Relaxed structures: F-43m ZnS(100) on I4/mmm Tb2O2Te(102)

8 cells of ZnS(100) on 2 of Tb2O2Te(102), with [011] along [010]; the film is strained by +3.1% and −3.2% in the plane and +0.1% along its normal. The learned potential PET-MAD placed the film on the substrate, for up to three pairs of terminations. DFT then relaxed up to 6 Å on each side of the interface, with the rest of the substrate held and the rest of the film rigid, and the same atoms of each slab alone.

The interface (56 O, 56 S, 56 Tb, 28 Te and 56 Zn atoms), relaxed in r2SCAN+rVV10:
252
Lattice="7.8342 0 0 0 14.6979 0 0 0 53.76" pbc="T T F"
Tb 0 8.597 6.522
Tb 3.917 8.597 6.522
O 1.957 9.524 6.768
O 5.874 9.524 6.768
Te 1.952 6.065 6.877
Te 5.869 6.065 6.877
O 1.959 2.408 6.972
O 5.877 2.408 6.972
Tb 0 3.317 7.515
Tb 3.917 3.317 7.515
Tb 1.959 0.509 8.147
Tb 5.877 0.509 8.147
Te 3.909 12.558 8.526
Te 7.826 12.558 8.526
O 0 1.444 8.632
O 3.917 1.444 8.632
O -0.001 8.83 8.606
O 3.917 8.83 8.606
Tb 1.957 9.795 9.041
Tb 5.875 9.795 9.041
Tb 3.916 6.849 9.671
Tb 7.833 6.849 9.671
Te 1.96 4.132 10.206
Te 5.877 4.132 10.206
O 1.958 7.823 10.21
O 5.875 7.823 10.21
O 1.959 0.498 10.31
O 5.876 0.498 10.31
Tb 3.916 1.386 10.889
Tb 7.833 1.386 10.889
Tb 1.958 13.172 11.285
Tb 5.875 13.172 11.285
O 0 6.765 11.868
O 3.917 6.765 11.868
Te 0 10.439 11.868
Te 3.917 10.439 11.868
O 0 14.114 11.868
O 3.917 14.114 11.868
Tb 1.958 7.693 12.452
Tb 5.876 7.693 12.452
Tb 0 4.793 12.94
Tb 3.917 4.793 12.94
Te 1.958 2.046 13.525
Te 5.876 2.046 13.525
O 1.958 5.721 13.525
O 5.876 5.721 13.525
O 1.958 13.07 13.525
O 5.876 13.07 13.525
Tb 0 13.998 14.109
Tb 3.917 13.998 14.109
Tb 1.958 11.098 14.598
Tb 5.876 11.098 14.598
O 0 4.677 15.182
O 3.917 4.677 15.182
Te 0 8.351 15.182
Te 3.917 8.351 15.182
O 0 12.026 15.182
O 3.917 12.026 15.182
Tb 1.958 5.605 15.766
Tb 5.876 5.605 15.766
Tb 0 2.705 16.255
Tb 3.917 2.705 16.255
O 1.958 3.633 16.839
O 5.876 3.633 16.839
O 1.958 10.982 16.839
O 5.876 10.982 16.839
Te 1.958 14.656 16.839
Te 5.876 14.656 16.839
Tb 0 11.91 17.423
Tb 3.917 11.91 17.423
Tb 1.958 9.01 17.912
Tb 5.876 9.01 17.912
O 0 2.589 18.496
O 3.917 2.589 18.496
Te 0 6.264 18.496
Te 3.917 6.264 18.496
O 0 9.938 18.496
O 3.917 9.938 18.496
Tb 1.958 3.517 19.081
Tb 5.876 3.517 19.081
Tb 0 0.618 19.569
Tb 3.917 0.618 19.569
O 1.958 1.545 20.153
O 5.876 1.545 20.153
O 1.958 8.894 20.153
O 5.876 8.894 20.153
Te 1.958 12.569 20.153
Te 5.876 12.569 20.153
Tb 0 9.822 20.738
Tb 3.917 9.822 20.738
Tb 1.958 6.923 21.226
Tb 5.876 6.923 21.226
O 0 0.501 21.81
O 3.917 0.501 21.81
Te 0 4.176 21.81
Te 3.917 4.176 21.81
O 0 7.85 21.81
O 3.917 7.85 21.81
Tb 1.958 1.429 22.395
Tb 5.876 1.429 22.395
Tb 0 13.228 22.883
Tb 3.917 13.228 22.883
O 1.958 6.806 23.468
O 5.876 6.806 23.468
Te 1.958 10.481 23.468
Te 5.876 10.481 23.468
O 1.958 14.155 23.468
O 5.876 14.155 23.468
Tb 0 7.739 24.082
Tb 3.917 7.758 24.054
Tb 1.936 4.843 24.534
Tb 5.897 4.843 24.534
Te 7.827 2.145 25.117
O 3.917 5.746 25.089
O 0.001 13.076 25.094
O 3.918 13.093 25.12
Te 3.911 2.16 25.169
O 0 5.753 25.166
Tb 1.941 14.027 25.695
Tb 5.895 14.027 25.695
Tb 0.001 11.049 26.144
Tb 3.918 11.095 26.203
O 1.915 12.033 26.702
O 5.921 12.033 26.702
O 1.962 4.795 26.834
O 5.872 4.795 26.833
Te 1.934 8.353 26.809
Te 5.899 8.353 26.809
Tb 3.917 5.862 27.241
Tb 0 5.692 27.404
Tb 2.04 2.869 27.892
Tb 5.797 2.869 27.89
Te 3.919 0.175 28.181
Te 0.003 14.675 28.288
O 3.918 11.264 28.394
O 0.001 3.569 28.468
O 0.002 10.962 28.482
O 3.918 3.96 28.574
Tb 1.959 11.917 28.881
Tb 5.878 11.916 28.881
Zn 0.003 9.624 29.926
Zn 0.001 2.069 30.005
Zn 3.92 5.027 30.235
S 1.882 5.901 30.622
S 5.959 5.9 30.621
Zn 3.92 13.936 30.554
S 2.064 9.643 30.788
S 5.776 9.643 30.789
S 2.071 2.285 30.861
S 5.767 2.285 30.861
S 1.885 13.279 31.242
S 5.956 13.279 31.241
Zn 1.998 7.699 32.106
Zn 5.843 7.698 32.106
Zn 1.88 4.172 32.203
Zn 5.961 4.172 32.203
Zn 1.922 0.579 32.407
Zn 5.917 0.579 32.407
Zn 1.971 11.29 32.423
Zn 5.87 11.29 32.424
S 0.004 7.752 33.442
S 3.921 4.138 33.49
S 3.921 7.744 33.48
S 3.92 0.473 33.636
S 0.004 4.135 33.566
S 0.003 0.485 33.676
S 0.004 11.389 33.657
S 3.921 11.381 33.67
Zn 3.921 5.942 34.94
Zn 0.004 2.34 35.019
Zn 3.921 2.351 34.97
Zn 0.004 5.995 34.95
Zn 0.004 9.51 34.967
Zn 3.921 9.513 34.989
Zn 0.004 13.266 34.987
Zn 3.921 13.279 34.979
S 1.962 2.261 36.259
S 5.879 2.261 36.259
S 1.962 5.936 36.259
S 5.879 5.936 36.259
S 1.962 9.61 36.259
S 5.879 9.61 36.259
S 1.962 13.285 36.259
S 5.879 13.285 36.259
Zn 1.962 0.424 37.661
Zn 5.879 0.424 37.661
Zn 1.962 4.098 37.661
Zn 5.879 4.098 37.661
Zn 1.962 7.773 37.661
Zn 5.879 7.773 37.661
Zn 1.962 11.447 37.661
Zn 5.879 11.447 37.661
S 0.003 0.424 38.947
S 3.921 0.424 38.947
S 0.003 4.099 38.947
S 3.921 4.099 38.947
S 0.003 7.773 38.947
S 3.921 7.773 38.947
S 0.003 11.448 38.947
S 3.921 11.448 38.947
Zn 0.004 2.261 40.35
Zn 3.921 2.261 40.35
Zn 0.004 5.935 40.35
Zn 3.921 5.935 40.35
Zn 0.004 9.61 40.35
Zn 3.921 9.61 40.35
Zn 0.004 13.284 40.35
Zn 3.921 13.284 40.35
S 1.962 2.261 41.635
S 5.879 2.261 41.635
S 1.962 5.936 41.635
S 5.879 5.936 41.635
S 1.962 9.61 41.635
S 5.879 9.61 41.635
S 1.962 13.285 41.635
S 5.879 13.285 41.635
Zn 1.965 0.424 43.018
Zn 5.883 0.424 43.039
Zn 1.966 4.098 43.039
Zn 5.882 4.098 43.018
Zn 1.965 7.773 43.018
Zn 5.883 7.773 43.039
Zn 1.966 11.447 43.039
Zn 5.882 11.447 43.018
S 0.025 0.423 44.319
S 3.905 0.424 44.318
S 3.942 4.098 44.319
S 7.822 4.099 44.318
S 0.025 7.772 44.319
S 3.905 7.773 44.318
S 3.942 11.446 44.319
S 7.822 11.447 44.318
Zn 0.008 2.261 45.727
Zn 3.923 2.26 45.73
Zn 0.006 5.935 45.73
Zn 3.925 5.936 45.727
Zn 0.008 9.61 45.727
Zn 3.923 9.609 45.73
Zn 0.006 13.284 45.73
Zn 3.925 13.285 45.727
S 5.883 2.018 47.063
S 1.963 2.521 47.067
S 1.966 5.692 47.063
S 5.88 6.195 47.067
S 5.883 9.367 47.063
S 1.963 9.87 47.067
S 1.966 13.041 47.063
S 5.88 13.544 47.067
Zn 1.961 0.432 47.299
Zn 5.878 4.106 47.299
Zn 1.961 7.781 47.299
Zn 5.878 11.455 47.299

The strained slab of F-43m ZnS(100) alone (56 S and 56 Zn atoms), relaxed in r2SCAN+rVV10:
112
Lattice="7.8342 0 0 0 14.6979 0 0 0 30.24" pbc="T T F"
Zn 0.001 2.261 6.807
Zn 3.919 5.936 6.808
Zn 0.002 9.61 6.808
Zn 3.918 13.285 6.808
S 2.125 2.261 6.967
S 5.713 2.261 6.973
S 1.797 5.936 6.973
S 6.042 5.937 6.968
S 2.125 9.611 6.967
S 5.714 9.611 6.973
S 1.796 13.285 6.973
S 6.042 13.285 6.967
Zn 1.962 0.426 8.407
Zn 5.88 0.423 8.407
Zn 1.963 4.097 8.407
Zn 5.879 4.1 8.407
Zn 1.962 7.775 8.407
Zn 5.881 7.773 8.408
Zn 1.963 11.447 8.407
Zn 5.879 11.45 8.407
S 0.004 0.435 9.71
S 3.921 0.413 9.709
S 0.004 4.088 9.709
S 3.921 4.11 9.71
S 0.004 7.785 9.711
S 3.921 7.763 9.709
S 0.004 11.437 9.709
S 3.921 11.459 9.71
Zn 0.007 2.262 11.12
Zn 3.924 2.26 11.103
Zn 0.007 5.935 11.103
Zn 3.924 5.937 11.12
Zn 0.007 9.611 11.12
Zn 3.924 9.61 11.103
Zn 0.006 13.284 11.103
Zn 3.924 13.285 11.12
S 1.965 2.261 12.393
S 5.882 2.261 12.393
S 1.965 5.936 12.393
S 5.882 5.936 12.393
S 1.965 9.61 12.393
S 5.882 9.61 12.393
S 1.965 13.285 12.393
S 5.882 13.285 12.393
Zn 1.965 0.423 13.796
Zn 5.882 0.423 13.796
Zn 1.965 4.098 13.796
Zn 5.882 4.098 13.796
Zn 1.965 7.772 13.796
Zn 5.882 7.772 13.796
Zn 1.965 11.447 13.796
Zn 5.882 11.447 13.796
S 0.006 0.424 15.081
S 3.923 0.424 15.081
S 0.006 4.098 15.081
S 3.923 4.098 15.081
S 0.006 7.773 15.081
S 3.923 7.773 15.081
S 0.006 11.447 15.081
S 3.923 11.447 15.081
Zn 0.007 2.26 16.484
Zn 3.924 2.26 16.484
Zn 0.007 5.935 16.484
Zn 3.924 5.935 16.484
Zn 0.007 9.609 16.484
Zn 3.924 9.609 16.484
Zn 0.007 13.284 16.484
Zn 3.924 13.284 16.484
S 1.965 2.261 17.769
S 5.882 2.261 17.769
S 1.965 5.936 17.769
S 5.882 5.936 17.769
S 1.965 9.61 17.769
S 5.882 9.61 17.769
S 1.965 13.285 17.769
S 5.882 13.285 17.769
Zn 1.968 0.424 19.152
Zn 5.886 0.424 19.173
Zn 1.969 4.098 19.173
Zn 5.885 4.098 19.152
Zn 1.968 7.772 19.152
Zn 5.886 7.773 19.173
Zn 1.969 11.447 19.173
Zn 5.885 11.447 19.152
S 0.028 0.423 20.453
S 3.908 0.424 20.453
S 3.945 4.097 20.453
S 7.825 4.098 20.453
S 0.028 7.772 20.453
S 3.908 7.773 20.453
S 3.945 11.446 20.453
S 7.825 11.447 20.453
Zn 0.011 2.261 21.862
Zn 3.926 2.26 21.864
Zn 0.009 5.935 21.864
Zn 3.928 5.935 21.862
Zn 0.011 9.61 21.862
Zn 3.926 9.609 21.864
Zn 0.009 13.284 21.864
Zn 3.928 13.284 21.862
S 5.886 2.017 23.197
S 1.966 2.521 23.201
S 1.969 5.692 23.197
S 5.883 6.195 23.201
S 5.886 9.366 23.197
S 1.966 9.87 23.201
S 1.969 13.041 23.197
S 5.883 13.544 23.201
Zn 1.964 0.431 23.433
Zn 5.881 4.106 23.433
Zn 1.964 7.78 23.433
Zn 5.881 11.455 23.433

The interface (56 O, 56 S, 56 Tb, 28 Te and 56 Zn atoms), relaxed in r2SCAN+rVV10:
252
Lattice="7.8342 0 0 0 14.6979 0 0 0 57.6" pbc="T T F"
Tb 0 8.597 6.984
Tb 3.917 8.597 6.984
O 1.957 9.524 7.23
O 5.874 9.524 7.23
Te 1.952 6.065 7.339
Te 5.869 6.065 7.339
O 1.959 2.408 7.434
O 5.877 2.408 7.434
Tb 0 3.317 7.977
Tb 3.917 3.317 7.977
Tb 1.959 0.509 8.609
Tb 5.877 0.509 8.609
Te 3.909 12.558 8.987
Te 7.826 12.558 8.987
O 0 1.444 9.093
O 3.917 1.444 9.093
O -0.001 8.83 9.067
O 3.917 8.83 9.067
Tb 1.957 9.795 9.503
Tb 5.875 9.795 9.503
Tb 3.916 6.849 10.133
Tb 7.833 6.849 10.133
Te 1.96 4.132 10.668
Te 5.877 4.132 10.668
O 1.958 7.823 10.672
O 5.875 7.823 10.672
O 1.959 0.498 10.772
O 5.876 0.498 10.772
Tb 3.916 1.386 11.351
Tb 7.833 1.386 11.351
Tb 1.958 13.172 11.746
Tb 5.875 13.172 11.746
O 0 6.765 12.329
O 3.917 6.765 12.329
Te 0 10.439 12.329
Te 3.917 10.439 12.329
O 0 14.114 12.329
O 3.917 14.114 12.329
Tb 1.958 7.693 12.914
Tb 5.876 7.693 12.914
Tb 0 4.793 13.402
Tb 3.917 4.793 13.402
Te 1.958 2.046 13.986
Te 5.876 2.046 13.986
O 1.958 5.721 13.986
O 5.876 5.721 13.986
O 1.958 13.07 13.986
O 5.876 13.07 13.986
Tb 0 13.998 14.571
Tb 3.917 13.998 14.571
Tb 1.958 11.098 15.059
Tb 5.876 11.098 15.059
O 0 4.677 15.644
O 3.917 4.677 15.644
Te 0 8.351 15.644
Te 3.917 8.351 15.644
O 0 12.026 15.644
O 3.917 12.026 15.644
Tb 1.958 5.605 16.228
Tb 5.876 5.605 16.228
Tb 0 2.705 16.716
Tb 3.917 2.705 16.716
O 1.958 3.633 17.301
O 5.876 3.633 17.301
O 1.958 10.982 17.301
O 5.876 10.982 17.301
Te 1.958 14.656 17.301
Te 5.876 14.656 17.301
Tb 0 11.91 17.885
Tb 3.917 11.91 17.885
Tb 1.958 9.01 18.373
Tb 5.876 9.01 18.373
O 0 2.589 18.958
O 3.917 2.589 18.958
Te 0 6.264 18.958
Te 3.917 6.264 18.958
O 0 9.938 18.958
O 3.917 9.938 18.958
Tb 1.958 3.517 19.542
Tb 5.876 3.517 19.542
Tb 0 0.618 20.031
Tb 3.917 0.618 20.031
O 1.958 1.545 20.615
O 5.876 1.545 20.615
O 1.958 8.894 20.615
O 5.876 8.894 20.615
Te 1.958 12.569 20.615
Te 5.876 12.569 20.615
Tb 0 9.822 21.199
Tb 3.917 9.822 21.199
Tb 1.958 6.923 21.688
Tb 5.876 6.923 21.688
O 0 0.501 22.272
O 3.917 0.501 22.272
Te 0 4.176 22.272
Te 3.917 4.176 22.272
O 0 7.85 22.272
O 3.917 7.85 22.272
Tb 1.958 1.429 22.857
Tb 5.876 1.429 22.857
Tb 0 13.228 23.345
Tb 3.917 13.228 23.345
O 1.958 6.806 23.929
O 5.876 6.806 23.929
Te 1.958 10.481 23.929
Te 5.876 10.481 23.929
O 1.958 14.155 23.929
O 5.876 14.155 23.929
Tb 0.001 7.756 24.527
Tb 3.915 7.782 24.525
Tb 1.984 4.871 24.974
Tb 5.848 4.857 25.016
Te 3.88 2.209 25.467
O 7.823 5.734 25.546
O 3.926 5.803 25.57
O 3.903 13.094 25.561
O 7.797 13.15 25.624
Te 7.739 1.944 26.083
Tb 1.979 14.105 26.127
Tb 5.803 14.001 26.175
Tb 0.004 11.136 26.689
Tb 3.834 11.11 26.72
O 1.975 4.899 27.212
Te 1.927 8.411 27.191
O 1.934 12.189 27.194
O 5.858 4.897 27.302
O 5.82 12.044 27.296
Te 5.863 8.432 27.376
Tb 0.013 5.837 27.744
Tb 3.899 5.885 27.783
Tb 1.988 3.074 28.38
Tb 5.841 3.099 28.576
Te 3.573 0.304 28.753
O 0.045 3.954 28.915
O 3.727 11.085 28.944
O 0.087 11.182 28.856
O 3.884 3.996 28.958
Tb 5.83 11.321 29.424
Tb 1.936 12.149 29.379
Te 7.086 13.563 31.076
S 2.539 6.199 31.27
S 6.451 2.628 31.362
S 6.775 9.646 31.47
S 3.142 13.191 31.689
Zn 6.34 0.744 32.601
Zn 6.785 11.583 32.694
Zn 2.581 4.746 32.927
Zn 2.408 7.605 32.949
Zn 2.545 0.1 33.092
Zn 6.482 3.962 33.061
Zn 6.342 8.4 33.172
Zn 2.761 11.858 33.384
S 0.595 0.648 34.144
S 4.559 0.645 34.184
S 0.646 4.308 34.196
S 4.498 4.318 34.207
S 4.383 7.987 34.239
S 0.545 7.966 34.27
S 0.714 11.601 34.32
S 4.833 11.583 34.305
Zn 0.68 2.424 35.603
Zn 4.537 2.44 35.621
Zn 4.514 6.135 35.648
Zn 0.652 13.541 35.611
Zn 4.644 13.499 35.602
Zn 0.584 6.113 35.659
Zn 0.662 9.794 35.706
Zn 4.566 9.813 35.703
S 2.602 2.467 36.928
S 6.526 2.47 36.895
S 2.558 6.135 36.928
S 6.468 6.135 36.921
S 2.643 13.492 36.902
S 6.56 13.497 36.937
S 2.616 9.805 36.959
S 6.533 9.79 36.962
Zn 2.606 0.624 38.331
Zn 6.523 0.624 38.331
Zn 2.606 4.298 38.331
Zn 6.523 4.298 38.331
Zn 2.606 7.973 38.331
Zn 6.523 7.973 38.331
Zn 2.606 11.647 38.331
Zn 6.523 11.647 38.331
S 0.647 0.624 39.617
S 4.564 0.624 39.617
S 0.647 4.299 39.617
S 4.564 4.299 39.617
S 0.647 7.973 39.617
S 4.564 7.973 39.617
S 0.647 11.648 39.617
S 4.564 11.648 39.617
Zn 0.647 2.461 41.019
Zn 4.564 2.461 41.019
Zn 0.647 6.136 41.019
Zn 4.564 6.136 41.019
Zn 0.647 9.81 41.019
Zn 4.564 9.81 41.019
Zn 0.647 13.485 41.019
Zn 4.564 13.485 41.019
S 2.606 2.462 42.305
S 6.523 2.462 42.305
S 2.606 6.136 42.305
S 6.523 6.136 42.305
S 2.606 9.811 42.305
S 6.523 9.811 42.305
S 2.606 13.485 42.305
S 6.523 13.485 42.305
Zn 2.606 0.624 43.708
Zn 6.523 0.624 43.708
Zn 2.606 4.298 43.708
Zn 6.523 4.298 43.708
Zn 2.606 7.973 43.708
Zn 6.523 7.973 43.708
Zn 2.606 11.647 43.708
Zn 6.523 11.647 43.708
S 0.647 0.624 45.01
S 4.565 0.626 44.971
S 0.647 4.3 44.971
S 4.564 4.299 45.01
S 0.647 7.973 45.01
S 4.565 7.975 44.971
S 0.647 11.649 44.971
S 4.564 11.648 45.01
Zn 4.566 2.43 46.392
Zn 0.649 2.494 46.388
Zn 0.649 6.104 46.392
Zn 4.566 6.169 46.388
Zn 0.649 9.843 46.388
Zn 4.566 9.778 46.392
Zn 0.649 13.453 46.392
Zn 4.566 13.518 46.388
S 2.605 2.465 47.686
S 6.526 2.463 47.687
S 2.609 6.137 47.687
S 6.522 6.14 47.686
S 2.605 9.814 47.686
S 6.526 9.812 47.687
S 2.609 13.486 47.687
S 6.522 13.488 47.686
Zn 2.106 0.628 48.995
Zn 7.019 0.626 49.001
Zn 3.102 4.301 49.001
Zn 6.023 4.303 48.995
Zn 2.106 7.977 48.995
Zn 7.019 7.975 49.001
Zn 3.102 11.65 49.001
Zn 6.023 11.652 48.995
S 0.65 0.626 50.593
S 4.567 4.3 50.593
S 0.65 7.975 50.593
S 4.567 11.649 50.593

The strained slab of F-43m ZnS(100) alone (56 S and 56 Zn atoms), relaxed in r2SCAN+rVV10:
112
Lattice="7.8342 0 0 0 14.6979 0 0 0 33.6" pbc="T T F"
S 6.385 2.489 7.18
S 2.468 6.163 7.18
S 6.385 9.838 7.181
S 2.468 13.512 7.18
Zn 2.469 0.236 8.819
Zn 6.386 1.068 8.82
Zn 6.386 3.91 8.819
Zn 2.469 4.743 8.819
Zn 2.469 7.585 8.819
Zn 6.386 8.417 8.82
Zn 6.386 11.26 8.819
Zn 2.469 12.092 8.819
S 0.511 0.652 10.041
S 4.427 0.653 10.041
S 0.51 4.327 10.041
S 4.428 4.327 10.041
S 0.511 8.001 10.041
S 4.427 8.001 10.041
S 0.51 11.676 10.041
S 4.428 11.676 10.041
Zn 0.531 2.49 11.453
Zn 4.409 2.49 11.453
Zn 0.492 6.164 11.454
Zn 4.448 6.164 11.453
Zn 0.531 9.839 11.453
Zn 4.409 9.839 11.453
Zn 0.492 13.513 11.454
Zn 4.448 13.513 11.453
S 2.47 2.489 12.742
S 6.387 2.489 12.729
S 2.47 6.164 12.729
S 6.387 6.164 12.742
S 2.47 9.838 12.742
S 6.387 9.838 12.729
S 2.47 13.512 12.729
S 6.387 13.513 12.742
Zn 2.473 0.652 14.136
Zn 6.39 0.652 14.136
Zn 2.473 4.326 14.136
Zn 6.39 4.326 14.136
Zn 2.473 8.001 14.136
Zn 6.39 8.001 14.136
Zn 2.473 11.675 14.136
Zn 6.39 11.675 14.136
S 0.514 0.652 15.422
S 4.431 0.652 15.422
S 0.514 4.327 15.422
S 4.431 4.327 15.422
S 0.514 8.001 15.422
S 4.431 8.001 15.422
S 0.514 11.676 15.422
S 4.431 11.676 15.422
Zn 0.514 2.489 16.825
Zn 4.431 2.489 16.825
Zn 0.514 6.164 16.825
Zn 4.431 6.164 16.825
Zn 0.514 9.838 16.825
Zn 4.431 9.838 16.825
Zn 0.514 13.512 16.825
Zn 4.431 13.512 16.825
S 2.472 2.49 18.11
S 6.389 2.49 18.11
S 2.472 6.164 18.11
S 6.389 6.164 18.11
S 2.472 9.839 18.11
S 6.389 9.839 18.11
S 2.472 13.513 18.11
S 6.389 13.513 18.11
Zn 2.473 0.652 19.513
Zn 6.39 0.652 19.513
Zn 2.473 4.326 19.513
Zn 6.39 4.326 19.513
Zn 2.473 8.001 19.513
Zn 6.39 8.001 19.513
Zn 2.473 11.675 19.513
Zn 6.39 11.675 19.513
S 0.514 0.652 20.816
S 4.431 0.654 20.776
S 0.514 4.328 20.776
S 4.431 4.327 20.816
S 0.514 8.001 20.816
S 4.431 8.003 20.776
S 0.514 11.677 20.776
S 4.431 11.676 20.816
Zn 0.515 2.522 22.194
Zn 4.433 2.457 22.197
Zn 0.516 6.132 22.197
Zn 4.433 6.197 22.194
Zn 4.433 9.806 22.197
Zn 0.515 9.871 22.194
Zn 0.516 13.481 22.197
Zn 4.433 13.545 22.194
S 2.472 2.493 23.491
S 6.393 2.49 23.493
S 2.476 6.165 23.493
S 6.389 6.167 23.491
S 2.472 9.842 23.491
S 6.393 9.839 23.493
S 2.476 13.514 23.493
S 6.389 13.516 23.491
Zn 1.973 0.656 24.801
Zn 6.886 0.654 24.806
Zn 2.969 4.329 24.806
Zn 5.89 4.331 24.801
Zn 1.973 8.005 24.801
Zn 6.886 8.003 24.806
Zn 2.969 11.677 24.806
Zn 5.89 11.68 24.801
S 0.517 0.654 26.398
S 4.434 4.328 26.398
S 0.517 8.003 26.398
S 4.434 11.677 26.398
